Relaxed crystal structures

GaAlTe2 (P-6m2), relaxed in r2SCAN+rVV10:
{"group": "P-6m2", "cell": {"a": 4.076, "c": 17.142}, "sites": [["Ga", "2g", 0, 0, 0.0708], ["Al", "2h", "1/3", "2/3", 0.4253], ["Te", "2g", 0, 0, 0.3513], ["Te", "2i", "2/3", "1/3", 0.144]]}

Y2AlTe (Cmcm), relaxed in r2SCAN+rVV10:
{"group": "Cmcm", "cell": {"a": 4.405, "b": 23.359, "c": 4.199}, "sites": [["Y", "4c", 0, 0.0629, 0.25], ["Y", "4c", 0, 0.331, 0.25], ["Al", "4c", 0, 0.4633, 0.25], ["Te", "4c", 0, 0.1943, 0.25]]}
